Relaxed structures: Pnnm InS(010) on R-3m KPrTe2(0001)

2 cells of InS(010) on 2 of KPrTe2(0001), with [100] along [11-20]; the film is strained by +3.1% and +1.3% in the plane and −0.9% along its normal. The learned potential PET-MAD placed the film on the substrate, for up to three pairs of terminations. DFT then relaxed up to 6 Å on each side of the interface, with the rest of the substrate held and the rest of the film rigid, and the same atoms of each slab alone.

The strained slab of Pnnm InS(010) alone (20 In and 20 S atoms), relaxed in r2SCAN+rVV10:
40
Lattice="-2.3131 4.0064 0 -6.9392 -4.0064 0 0 0 40.32" pbc="T T F"
S -8.536 -0.089 7.433
S -5.066 1.914 7.433
In -4.954 -2.287 8.476
In -1.484 -0.284 8.476
In -5.678 -1.024 10.839
In -2.209 0.98 10.839
S -8.202 -0.658 11.174
S -4.733 1.345 11.174
S -5.312 -1.657 13.242
S -1.842 0.346 13.242
In -8.57 -0.019 13.599
In -5.101 1.984 13.599
In -8.006 -1.071 16.13
In -4.536 0.933 16.13
S -5.482 -1.436 16.491
S -2.012 0.567 16.491
S -8.373 -0.434 18.539
S -4.904 1.569 18.539
In -5.114 -2.071 18.901
In -1.645 -0.068 18.901
In -5.678 -1.022 21.432
In -2.208 0.981 21.432
S -8.202 -0.656 21.79
S -4.732 1.347 21.79
S -5.312 -1.657 23.844
S -1.842 0.346 23.844
In -8.57 -0.019 24.201
In -5.101 1.984 24.201
In -8.006 -1.071 26.732
In -4.536 0.933 26.732
S -5.482 -1.436 27.093
S -2.012 0.567 27.093
S -8.368 -0.438 29.162
S -4.899 1.565 29.162
In -5.109 -2.079 29.493
In -1.639 -0.075 29.493
In -5.837 -0.859 31.885
In -2.368 1.144 31.885
S -8.062 -1.006 32.893
S -4.593 0.997 32.893
